Relaxed crystal structures

Gd6Co2Sn (Immm), relaxed in PBE:
{"group": "Immm", "cell": {"a": 9.443, "b": 9.754, "c": 10.149}, "sites": [["Gd", "8n", 0.2861, 0.1851, 0], ["Gd", "8m", 0.3147, 0, 0.3241], ["Gd", "8l", 0, 0.2061, 0.2346], ["Co", "4j", 0.5, 0, 0.1116], ["Co", "4g", 0, 0.3424, 0], ["Sn", "2c", 0.5, 0.5, 0], ["Sn", "2a", 0, 0, 0]]}

Zr2Fe14Co3 (R-3m), relaxed in PBE:
{"group": "R-3m", "cell": {"a": 8.235, "c": 12.412}, "sites": [["Zr", "6c", 0, 0, 0.343], ["Fe", "6c", 0, 0, 0.0942], ["Co", "9d", 0.5, 0, 0.5], ["Fe", "18f", 0.3073, 0, 0], ["Fe", "18h", 0.4993, 0.5007, 0.1589]]}

Mn3Co4Sn (P4/mmm), relaxed in PBE:
{"group": "P4/mmm", "cell": {"a": 4.112, "c": 5.924}, "sites": [["Sn", "1a", 0, 0, 0], ["Mn", "1c", 0.5, 0.5, 0], ["Mn", "1b", 0, 0, 0.5], ["Mn", "1d", 0.5, 0.5, 0.5], ["Co", "4i", 0, 0.5, 0.2679]]}

Mn4Co5Sn (R-3m), relaxed in PBE:
{"group": "R-3m", "cell": {"a": 4.106, "c": 25.351}, "sites": [["Sn", "3a", 0, 0, 0], ["Co", "6c", 0, 0, 0.1037], ["Mn", "6c", 0, 0, 0.1988], ["Co", "6c", 0, 0, 0.2945], ["Mn", "6c", 0, 0, 0.4024], ["Co", "3b", 0, 0, 0.5]]}

Mn4Co5Sn (R-3m), relaxed in PBE:
{"group": "R-3m", "cell": {"a": 4.106, "c": 50.699}, "sites": [["Mn", "3a", 0, 0, 0], ["Co", "6c", 0, 0, 0.0479], ["Mn", "6c", 0, 0, 0.1017], ["Co", "6c", 0, 0, 0.1504], ["Mn", "6c", 0, 0, 0.1988], ["Co", "6c", 0, 0, 0.2467], ["Mn", "6c", 0, 0, 0.3006], ["Co", "6c", 0, 0, 0.3486], ["Sn", "6c", 0, 0, 0.4005], ["Co", "6c", 0, 0, 0.4524], ["Mn", "3b", 0, 0, 0.5]]}

GdCoSn (Pnma), relaxed in PBE:
{"group": "Pnma", "cell": {"a": 7.101, "b": 4.458, "c": 7.757}, "sites": [["Gd", "4c", 0.0224, 0.25, 0.6883], ["Co", "4c", 0.2823, 0.25, 0.4004], ["Sn", "4c", 0.1697, 0.25, 0.0768]]}
